Relaxed structures: Pm-3m CuAu3(100) on P4mm BaTiO3(100)

5 cells of CuAu3(100) on 5 of BaTiO3(100), with [01-2] along [02-1]; the film is strained by +1.0% and −0.6% in the plane and −0.1% along its normal. The learned potential PET-MAD placed the film on the substrate, for up to three pairs of terminations. DFT then relaxed up to 6 Å on each side of the interface, with the rest of the substrate held and the rest of the film rigid, and the same atoms of each slab alone.

The interface (45 Au, 25 Ba, 15 Cu, 75 O and 25 Ti atoms), relaxed in r2SCAN+rVV10:
185
Lattice="-7.9523 4.0379 0 -3.9762 -8.0758 0 0 0 43.2" pbc="T T F"
Ba -3.967 -8.055 6.636
O -5.971 -6.108 6.591
Ba -7.943 -4.018 6.636
Ba -3.967 -4.018 6.636
O -9.947 -2.07 6.591
O -5.971 -2.07 6.591
O -1.995 -2.07 6.591
Ba -7.943 0.02 6.636
Ba -3.966 0.02 6.636
O -5.971 1.968 6.591
O -3.985 -6.096 8.502
Ti -5.949 -6.001 8.484
O -9.943 -4.107 8.494
O -5.966 -4.107 8.494
O -7.961 -2.058 8.502
O -3.985 -2.058 8.502
Ti -9.925 -1.964 8.484
Ti -5.949 -1.964 8.484
Ti -1.972 -1.964 8.484
O -9.943 -0.069 8.494
O -5.966 -0.069 8.494
O -1.99 -0.069 8.494
O -7.961 1.98 8.502
O -3.985 1.98 8.502
Ti -5.949 2.074 8.484
Ba -3.973 -8.062 10.541
O -5.966 -6.103 10.531
Ba -7.949 -4.024 10.541
Ba -3.973 -4.024 10.541
O -9.943 -2.065 10.531
O -5.966 -2.065 10.531
O -1.99 -2.065 10.531
Ba -7.949 0.014 10.541
Ba -3.973 0.014 10.541
O -5.966 1.973 10.531
O -3.976 -6.101 12.502
Ti -5.964 -5.989 12.502
O -9.94 -4.123 12.502
O -5.964 -4.123 12.502
O -7.952 -2.064 12.502
O -3.976 -2.063 12.502
Ti -9.94 -1.951 12.502
Ti -5.964 -1.951 12.502
Ti -1.988 -1.951 12.502
O -9.94 -0.085 12.502
O -5.964 -0.085 12.502
O -1.988 -0.085 12.502
O -7.952 1.974 12.502
O -3.976 1.974 12.502
Ti -5.964 2.087 12.502
Ba -3.976 -8.063 14.49
O -5.964 -6.101 14.49
Ba -7.952 -4.025 14.49
Ba -3.976 -4.025 14.49
O -9.94 -2.064 14.49
O -5.964 -2.063 14.49
O -1.988 -2.063 14.49
Ba -7.952 0.013 14.49
Ba -3.976 0.013 14.49
O -5.964 1.974 14.49
O -3.976 -6.101 16.478
Ti -5.964 -5.989 16.478
O -9.94 -4.123 16.478
O -5.964 -4.123 16.478
O -7.952 -2.064 16.478
O -3.976 -2.063 16.478
Ti -9.94 -1.951 16.478
Ti -5.964 -1.951 16.478
Ti -1.988 -1.951 16.478
O -9.94 -0.085 16.478
O -5.964 -0.085 16.478
O -1.988 -0.085 16.478
O -7.952 1.974 16.478
O -3.976 1.974 16.478
Ti -5.964 2.087 16.478
Ba -3.976 -8.063 18.466
O -5.964 -6.101 18.466
Ba -7.952 -4.025 18.466
Ba -3.976 -4.025 18.466
O -9.94 -2.064 18.466
O -5.964 -2.063 18.466
O -1.988 -2.063 18.466
Ba -7.952 0.013 18.466
Ba -3.976 0.013 18.466
O -5.964 1.974 18.466
Ti -5.931 -5.976 20.416
O -5.96 -4.127 20.445
O -3.989 -2.08 20.448
Ti -5.926 -1.957 20.411
Ti -1.968 -1.953 20.419
Ti -9.917 -1.948 20.423
Ti -5.946 2.096 20.421
O -3.995 -6.105 20.455
O -9.948 -4.125 20.455
O -7.97 -2.074 20.484
O -9.955 -0.097 20.453
O -5.975 -0.107 20.459
O -1.995 -0.095 20.474
O -7.978 1.969 20.457
O -3.987 1.969 20.456
Ba -7.926 -4.052 22.446
Ba -3.976 0.018 22.44
O -5.99 1.957 22.415
Ba -3.971 -8.05 22.473
O -5.95 -6.041 22.479
Ba -3.939 -4.055 22.536
O -5.893 -2.123 22.463
O -2.039 -2.134 22.461
O -10.008 -2.046 22.478
Ba -7.966 0.011 22.474
O -9.935 -4.156 24.32
O -7.944 -2.112 24.301
Ti -5.929 -1.941 24.328
Ti -1.966 -1.859 24.339
O -6 -0.12 24.321
O -2.032 -0.088 24.291
Ti -5.941 2.083 24.306
Ti -5.953 -5.988 24.379
Ti -9.779 -2.038 24.374
O -4.055 1.924 24.359
O -7.988 1.983 24.359
O -4.11 -6.212 24.631
O -6.043 -4.113 24.585
O -3.965 -2.045 24.602
O -9.896 -0.225 24.648
Cu -4.325 -6.895 26.577
Au -4.013 -4.131 26.65
Cu -6.731 -3.775 26.573
Cu -3.749 -1.417 26.616
Cu -9.249 -0.358 26.639
Au -9.614 -3.534 26.715
Au -3.389 1.524 26.684
Au -8.565 2.273 26.727
Au -6.437 -0.739 26.76
Cu -5.992 1.88 27.148
Au -2.014 -0.11 28.447
Au -8.013 -2.154 28.518
Au -5.578 -5.425 28.598
Au -2.472 -2.863 28.63
Au -5.282 -2.592 28.629
Au -10.729 -1.685 28.607
Au -8.335 -4.946 28.82
Au -4.769 0.212 28.814
Au -7.217 3.581 28.83
Au -7.663 0.658 28.859
Cu -4.402 -6.941 30.688
Au -4.022 -4.162 30.667
Cu -6.771 -3.773 30.697
Au -9.55 -3.274 30.719
Au -0.916 -1.679 30.718
Cu -3.637 -1.366 30.7
Au -6.432 -1.003 30.72
Cu -9.231 -0.514 30.706
Au -3.146 1.454 30.709
Cu -6.002 1.895 30.722
Au -5.609 -5.367 32.721
Au -8.392 -4.963 32.721
Au -2.429 -2.944 32.721
Au -5.211 -2.541 32.721
Au -7.995 -2.136 32.721
Au -10.778 -1.733 32.721
Au -2.03 -0.118 32.721
Au -4.814 0.286 32.721
Au -7.597 0.69 32.721
Au -7.2 3.517 32.721
Cu -4.415 -6.981 34.746
Au -4.017 -4.159 34.703
Cu -6.8 -3.751 34.746
Au -9.583 -3.351 34.703
Cu -3.619 -1.328 34.746
Au -6.402 -0.928 34.703
Cu -9.186 -0.52 34.746
Au -3.221 1.494 34.703
Cu -6.005 1.902 34.746
Au -8.788 2.302 34.703
Au -5.604 -5.372 36.68
Au -8.386 -4.967 36.675
Au -2.423 -2.949 36.68
Au -5.205 -2.544 36.675
Au -7.989 -2.141 36.68
Au -10.772 -1.737 36.675
Au -2.024 -0.122 36.675
Au -4.808 0.281 36.68
Au -7.591 0.686 36.675
Au -7.194 3.512 36.68

The strained slab of Pm-3m CuAu3(100) alone (45 Au and 15 Cu atoms), relaxed in r2SCAN+rVV10:
60
Lattice="-7.9523 4.0379 0 -3.9762 -8.0758 0 0 0 23.04" pbc="T T F"
Au -4.02 -4.161 6.524
Au -9.587 -3.353 6.524
Au -6.406 -0.931 6.524
Au -3.225 1.492 6.524
Au -8.792 2.3 6.524
Cu -4.418 -6.987 6.723
Cu -6.803 -3.757 6.723
Cu -3.622 -1.334 6.723
Cu -9.189 -0.526 6.723
Cu -6.008 1.896 6.723
Au -8.395 -4.968 8.55
Au -5.214 -2.545 8.55
Au -10.78 -1.738 8.55
Au -2.033 -0.123 8.55
Au -7.599 0.685 8.55
Au -5.611 -5.372 8.55
Au -2.43 -2.949 8.55
Au -7.997 -2.142 8.55
Au -4.816 0.281 8.55
Au -7.202 3.511 8.55
Cu -4.419 -6.986 10.536
Cu -6.805 -3.755 10.536
Cu -3.624 -1.332 10.536
Cu -9.191 -0.525 10.536
Cu -6.01 1.898 10.536
Au -4.022 -4.159 10.569
Au -9.588 -3.352 10.569
Au -6.407 -0.929 10.569
Au -3.226 1.494 10.569
Au -8.793 2.301 10.569
Au -5.613 -5.37 12.562
Au -8.396 -4.966 12.562
Au -2.432 -2.947 12.562
Au -5.215 -2.544 12.562
Au -7.998 -2.139 12.562
Au -10.781 -1.736 12.562
Au -2.034 -0.121 12.562
Au -4.818 0.283 12.562
Au -7.6 0.687 12.562
Au -7.203 3.514 12.562
Au -4.02 -4.162 14.545
Au -9.586 -3.354 14.545
Au -6.406 -0.931 14.545
Au -3.225 1.492 14.545
Au -8.791 2.299 14.545
Cu -4.418 -6.984 14.587
Cu -6.804 -3.754 14.587
Cu -3.623 -1.331 14.587
Cu -9.189 -0.523 14.587
Cu -6.008 1.899 14.587
Au -5.607 -5.375 16.521
Au -8.389 -4.97 16.517
Au -2.426 -2.952 16.521
Au -5.208 -2.547 16.517
Au -7.992 -2.144 16.521
Au -10.775 -1.74 16.517
Au -2.027 -0.125 16.517
Au -4.811 0.279 16.521
Au -7.594 0.683 16.517
Au -7.197 3.509 16.521

The interface (45 Au, 25 Ba, 15 Cu, 75 O and 25 Ti atoms), relaxed in r2SCAN+rVV10:
185
Lattice="-7.9523 4.0379 0 -3.9762 -8.0758 0 0 0 44.8" pbc="T T F"
O -3.88 -6.147 7.057
O -9.894 -4.188 7.079
O -5.917 -4.189 7.079
O -7.856 -2.109 7.057
O -3.88 -2.109 7.057
O -9.893 -0.151 7.079
O -5.917 -0.151 7.079
O -1.941 -0.151 7.079
O -7.856 1.929 7.057
O -3.88 1.929 7.057
Ti -6.04 -5.98 7.19
Ti -10.016 -1.942 7.19
Ti -6.04 -1.942 7.19
Ti -2.064 -1.942 7.19
Ti -6.04 2.096 7.19
Ba -7.971 -4.029 8.99
Ba -3.995 -4.029 8.99
Ba -7.971 0.009 8.99
Ba -3.995 0.009 8.99
Ba -0.019 0.009 8.99
O -5.942 -6.109 9.07
O -9.918 -2.072 9.07
O -5.942 -2.072 9.07
O -1.966 -2.072 9.07
O -5.942 1.966 9.07
O -3.928 -6.114 11.057
Ti -6.033 -5.975 11.075
O -9.921 -4.141 11.06
O -5.945 -4.141 11.06
O -7.904 -2.076 11.057
O -3.928 -2.076 11.057
Ti -10.009 -1.937 11.075
Ti -6.033 -1.937 11.075
Ti -2.057 -1.937 11.075
O -9.921 -0.103 11.06
O -5.945 -0.103 11.06
O -1.969 -0.103 11.06
O -7.904 1.962 11.057
O -3.928 1.962 11.057
Ti -6.033 2.101 11.075
Ba -3.976 -8.063 13.043
O -5.964 -6.101 13.043
Ba -7.952 -4.025 13.043
Ba -3.976 -4.025 13.043
O -9.94 -2.064 13.043
O -5.964 -2.063 13.043
O -1.988 -2.063 13.043
Ba -7.952 0.013 13.043
Ba -3.976 0.013 13.043
O -5.964 1.974 13.043
O -3.976 -6.101 15.031
Ti -5.964 -5.989 15.031
O -9.94 -4.123 15.031
O -5.964 -4.123 15.031
O -7.952 -2.064 15.031
O -3.976 -2.063 15.031
Ti -9.94 -1.951 15.031
Ti -5.964 -1.951 15.031
Ti -1.988 -1.951 15.031
O -9.94 -0.085 15.031
O -5.964 -0.085 15.031
O -1.988 -0.085 15.031
O -7.952 1.974 15.031
O -3.976 1.974 15.031
Ti -5.964 2.087 15.031
Ba -3.976 -8.063 17.019
O -5.964 -6.101 17.019
Ba -7.952 -4.025 17.019
Ba -3.976 -4.025 17.019
O -9.94 -2.064 17.019
O -5.964 -2.063 17.019
O -1.988 -2.063 17.019
Ba -7.952 0.013 17.019
Ba -3.976 0.013 17.019
O -5.964 1.974 17.019
O -3.976 -6.101 19.007
Ti -5.964 -5.989 19.007
O -9.94 -4.123 19.007
O -5.964 -4.123 19.007
O -7.952 -2.064 19.007
O -3.976 -2.063 19.007
Ti -9.94 -1.951 19.007
Ti -5.964 -1.951 19.007
Ti -1.988 -1.951 19.007
O -9.94 -0.085 19.007
O -5.964 -0.085 19.007
O -1.988 -0.085 19.007
O -7.952 1.974 19.007
O -3.976 1.974 19.007
Ti -5.964 2.087 19.007
Ba -3.982 -8.061 20.982
O -5.986 -6.1 21.014
Ba -7.944 -4.006 20.984
Ba -3.966 -4.019 20.981
O -9.948 -2.084 20.952
O -5.964 -2.058 20.981
O -1.972 -2.059 20.958
Ba -7.972 0.002 20.979
Ba -3.967 -0.014 20.983
O -5.958 1.976 21.031
Ti -5.96 2.063 22.946
O -4.002 -6.1 22.993
Ti -5.952 -6.022 22.985
O -9.934 -4.147 23.019
O -5.971 -4.135 23.015
O -7.944 -2.053 22.969
O -3.984 -2.051 22.972
Ti -1.997 -1.961 23.043
Ti -9.931 -1.948 23.033
Ti -5.974 -1.942 23.024
O -9.941 -0.063 22.97
O -1.98 -0.061 22.993
O -5.972 -0.049 23.032
O -7.915 1.973 23.04
O -3.998 1.961 23.042
Ba -11.889 -4.04 24.925
Ba -7.933 -4.025 24.91
Ba -3.99 -4.015 24.895
O -9.935 -2.06 24.85
O -5.968 -2.056 24.917
O -2.014 -2.072 24.876
Ba -7.979 0.013 24.949
Ba -3.983 -0.008 24.935
O -5.984 -6.138 24.998
O -5.947 1.983 25.198
Cu -5.966 2.078 27.117
Au -5.915 -6.327 27.224
Au -6.056 -1.614 27.523
Au -8.487 1.904 27.82
Au -9.077 -3.586 27.914
Cu -3.183 -2.059 27.909
Au -3.522 -4.697 27.969
Cu -8.752 -0.937 28.1
Cu -3.813 -7.484 28.156
Cu -6.358 -4.037 28.193
Au -4.209 0.31 28.293
Au -6.801 0.289 29.508
Au -1.833 -0.53 29.7
Au -7.941 -5.456 29.752
Au -6.695 3.005 29.779
Au -5.21 -5.858 29.879
Au -1.904 -3.398 29.908
Au -4.704 -2.804 29.87
Au -7.497 -2.435 29.947
Au -10.33 -2.188 30.037
Cu -4.027 -7.464 31.801
Au -3.626 -4.533 31.845
Cu -6.346 -4.161 31.79
Au -9.084 -3.834 31.84
Cu -3.13 -1.724 31.814
Au -5.866 -1.176 31.775
Au -2.881 1.008 31.777
Cu -5.564 1.494 31.764
Au -8.298 1.908 31.776
Cu -8.689 -0.888 31.853
Au -5.156 -5.771 33.819
Au -7.939 -5.368 33.82
Au -1.975 -3.348 33.819
Au -4.758 -2.945 33.82
Au -7.542 -2.541 33.819
Au -10.325 -2.138 33.82
Au -1.577 -0.522 33.82
Au -4.361 -0.118 33.819
Au -7.144 0.285 33.82
Au -6.747 3.112 33.819
Cu -3.961 -7.385 35.845
Au -3.563 -4.563 35.802
Cu -6.347 -4.155 35.845
Au -9.13 -3.755 35.802
Cu -3.166 -1.732 35.845
Au -5.949 -1.333 35.802
Cu -8.733 -0.925 35.845
Au -2.768 1.09 35.802
Cu -5.552 1.498 35.845
Au -8.335 1.898 35.802
Au -5.15 -5.776 37.779
Au -7.933 -5.372 37.774
Au -1.969 -3.353 37.779
Au -4.752 -2.949 37.774
Au -7.536 -2.546 37.779
Au -10.318 -2.141 37.774
Au -1.571 -0.526 37.774
Au -4.355 -0.123 37.779
Au -7.138 0.281 37.774
Au -6.741 3.107 37.779

The interface (45 Au, 25 Ba, 15 Cu, 75 O and 25 Ti atoms), relaxed in r2SCAN+rVV10:
185
Lattice="-7.9523 4.0379 0 -3.9762 -8.0758 0 0 0 44.8" pbc="T T F"
Ba -3.967 -8.055 7.234
O -5.971 -6.108 7.189
Ba -7.943 -4.018 7.234
Ba -3.967 -4.018 7.234
O -9.947 -2.07 7.189
O -5.971 -2.07 7.189
O -1.995 -2.07 7.189
Ba -7.943 0.02 7.234
Ba -3.966 0.02 7.234
O -5.971 1.968 7.189
O -3.985 -6.096 9.1
Ti -5.949 -6.001 9.082
O -9.943 -4.107 9.092
O -5.966 -4.107 9.092
O -7.961 -2.058 9.1
O -3.985 -2.058 9.1
Ti -9.925 -1.964 9.082
Ti -5.949 -1.964 9.082
Ti -1.972 -1.964 9.082
O -9.943 -0.069 9.092
O -5.966 -0.069 9.092
O -1.99 -0.069 9.092
O -7.961 1.98 9.1
O -3.985 1.98 9.1
Ti -5.949 2.074 9.082
Ba -3.973 -8.062 11.14
O -5.966 -6.103 11.129
Ba -7.949 -4.024 11.14
Ba -3.973 -4.024 11.14
O -9.943 -2.065 11.129
O -5.966 -2.065 11.129
O -1.99 -2.065 11.129
Ba -7.949 0.014 11.14
Ba -3.973 0.014 11.14
O -5.966 1.973 11.129
O -3.976 -6.101 13.1
Ti -5.964 -5.989 13.1
O -9.94 -4.123 13.1
O -5.964 -4.123 13.1
O -7.952 -2.064 13.1
O -3.976 -2.063 13.1
Ti -9.94 -1.951 13.1
Ti -5.964 -1.951 13.1
Ti -1.988 -1.951 13.1
O -9.94 -0.085 13.1
O -5.964 -0.085 13.1
O -1.988 -0.085 13.1
O -7.952 1.974 13.1
O -3.976 1.974 13.1
Ti -5.964 2.087 13.1
Ba -3.976 -8.063 15.088
O -5.964 -6.101 15.088
Ba -7.952 -4.025 15.088
Ba -3.976 -4.025 15.088
O -9.94 -2.064 15.088
O -5.964 -2.063 15.088
O -1.988 -2.063 15.088
Ba -7.952 0.013 15.088
Ba -3.976 0.013 15.088
O -5.964 1.974 15.088
O -3.976 -6.101 17.076
Ti -5.964 -5.989 17.076
O -9.94 -4.123 17.076
O -5.964 -4.123 17.076
O -7.952 -2.064 17.076
O -3.976 -2.063 17.076
Ti -9.94 -1.951 17.076
Ti -5.964 -1.951 17.076
Ti -1.988 -1.951 17.076
O -9.94 -0.085 17.076
O -5.964 -0.085 17.076
O -1.988 -0.085 17.076
O -7.952 1.974 17.076
O -3.976 1.974 17.076
Ti -5.964 2.087 17.076
Ba -3.976 -8.063 19.064
O -5.964 -6.101 19.064
Ba -7.952 -4.025 19.064
Ba -3.976 -4.025 19.064
O -9.94 -2.064 19.064
O -5.964 -2.063 19.064
O -1.988 -2.063 19.064
Ba -7.952 0.013 19.064
Ba -3.976 0.013 19.064
O -5.964 1.974 19.064
Ti -6.029 -5.975 21.038
Ti -10 -1.938 21.033
Ti -6.024 -1.936 21.035
Ti -2.053 -1.94 21.04
O -9.924 -0.098 21.043
O -5.95 -0.096 21.049
O -3.934 1.968 21.044
Ti -6.026 2.098 21.039
O -3.933 -6.106 21.054
O -9.924 -4.133 21.052
O -5.947 -4.133 21.052
O -7.911 -2.071 21.053
O -3.939 -2.07 21.05
O -1.976 -0.099 21.051
O -7.91 1.967 21.055
O -5.961 -6.11 23.04
O -9.912 -2.054 23.049
O -5.94 -2.062 23.048
O -1.974 -2.093 23.035
O -5.919 1.956 23.037
Ba -7.97 -4.026 23.092
Ba -3.986 -4.023 23.089
Ba -7.975 0.006 23.105
Ba -3.999 0.018 23.107
Ba -0.03 0.009 23.078
Ti -6.01 -5.951 24.946
Ti -10.033 -1.977 24.949
Ti -6.034 -1.942 24.943
Ti -2.066 -1.922 24.945
Ti -6.065 2.127 24.939
O -3.924 -6.128 24.982
O -5.913 -4.155 24.976
O -9.927 -4.141 24.953
O -7.87 -2.126 25.025
O -3.914 -2.09 25.02
O -5.952 -0.128 25.026
O -1.964 -0.134 24.963
O -7.885 1.962 24.96
O -9.896 -0.142 25.063
O -3.905 1.962 25.072
Au -7.761 -5.986 27.484
Au -4.618 -3.566 27.543
Au -7.378 -3.103 27.54
Au -9.752 0.078 27.472
Au -4.954 -6.384 27.616
Au -4.15 -0.774 27.59
Au -6.914 -0.289 27.574
Au -10.137 -2.778 27.707
Au -1.382 -1.137 27.666
Au -6.561 2.494 27.741
Cu -6.159 -4.757 29.461
Cu -3.001 -2.376 29.49
Cu -8.525 -1.519 29.501
Cu -5.34 0.848 29.53
Au -3.352 -5.1 29.561
Au -8.837 -4.407 29.583
Cu -11.748 -3.95 29.619
Au -5.779 -1.956 29.561
Au -2.624 0.54 29.558
Au -8.224 1.196 29.574
Au -10.129 -2.765 31.543
Au -6.574 2.489 31.543
Au -4.961 -6.37 31.558
Au -7.754 -5.994 31.616
Au -4.57 -3.556 31.573
Au -7.347 -3.159 31.591
Au -1.399 -1.128 31.552
Au -4.17 -0.739 31.566
Au -6.953 -0.332 31.582
Au -9.741 0.063 31.621
Au -3.376 -5.179 33.578
Cu -6.162 -4.773 33.596
Au -8.942 -4.371 33.578
Cu -11.729 -3.966 33.596
Cu -2.981 -2.35 33.596
Au -5.761 -1.948 33.578
Cu -8.548 -1.543 33.596
Au -2.58 0.474 33.578
Cu -5.367 0.88 33.596
Au -8.147 1.282 33.578
Au -4.964 -6.392 35.593
Au -7.748 -5.99 35.59
Au -4.567 -3.567 35.59
Au -7.35 -3.162 35.593
Au -10.133 -2.759 35.59
Au -1.386 -1.144 35.59
Au -4.169 -0.739 35.593
Au -6.952 -0.336 35.59
Au -9.736 0.068 35.593
Au -6.555 2.491 35.593
Cu -6.153 -4.776 37.419
Cu -11.72 -3.969 37.419
Cu -2.972 -2.354 37.419
Cu -8.539 -1.546 37.419
Cu -5.358 0.877 37.419
Au -3.37 -5.182 37.64
Au -8.936 -4.375 37.64
Au -5.755 -1.952 37.64
Au -2.575 0.471 37.64
Au -8.141 1.278 37.64

The strained slab of Pm-3m CuAu3(100) alone (45 Au and 15 Cu atoms), relaxed in r2SCAN+rVV10:
60
Lattice="-7.9523 4.0379 0 -3.9762 -8.0758 0 0 0 23.04" pbc="T T F"
Au -4.972 -6.388 6.505
Au -7.755 -5.984 6.507
Au -4.574 -3.561 6.507
Au -7.358 -3.158 6.505
Au -10.141 -2.753 6.507
Au -1.393 -1.138 6.507
Au -4.177 -0.735 6.505
Au -6.96 -0.331 6.507
Au -9.743 0.073 6.505
Au -6.563 2.496 6.505
Cu -6.166 -4.771 8.419
Cu -11.733 -3.963 8.419
Cu -2.985 -2.348 8.419
Cu -8.552 -1.541 8.419
Cu -5.371 0.882 8.419
Au -3.383 -5.176 8.468
Au -8.949 -4.368 8.468
Au -5.768 -1.945 8.468
Au -2.587 0.477 8.468
Au -8.154 1.285 8.468
Au -4.975 -6.385 10.464
Au -7.758 -5.982 10.463
Au -4.577 -3.559 10.463
Au -7.361 -3.155 10.464
Au -10.144 -2.752 10.463
Au -1.396 -1.137 10.463
Au -4.179 -0.732 10.464
Au -6.963 -0.329 10.463
Au -9.746 0.075 10.464
Au -6.565 2.498 10.464
Au -3.384 -5.174 12.46
Cu -6.17 -4.768 12.478
Au -8.95 -4.366 12.46
Cu -11.737 -3.961 12.478
Cu -2.99 -2.345 12.478
Au -5.77 -1.943 12.46
Cu -8.556 -1.538 12.478
Au -2.589 0.479 12.46
Cu -5.375 0.885 12.478
Au -8.155 1.287 12.46
Au -4.973 -6.387 14.474
Au -7.756 -5.984 14.471
Au -4.575 -3.562 14.471
Au -7.358 -3.157 14.474
Au -10.142 -2.754 14.471
Au -1.394 -1.139 14.471
Au -4.177 -0.734 14.474
Au -6.961 -0.331 14.471
Au -9.744 0.073 14.474
Au -6.563 2.496 14.474
Cu -6.162 -4.771 16.3
Cu -11.728 -3.964 16.3
Cu -2.981 -2.349 16.3
Cu -8.547 -1.541 16.3
Cu -5.366 0.882 16.3
Au -3.378 -5.177 16.521
Au -8.945 -4.37 16.521
Au -5.764 -1.947 16.521
Au -2.583 0.476 16.521
Au -8.149 1.284 16.521
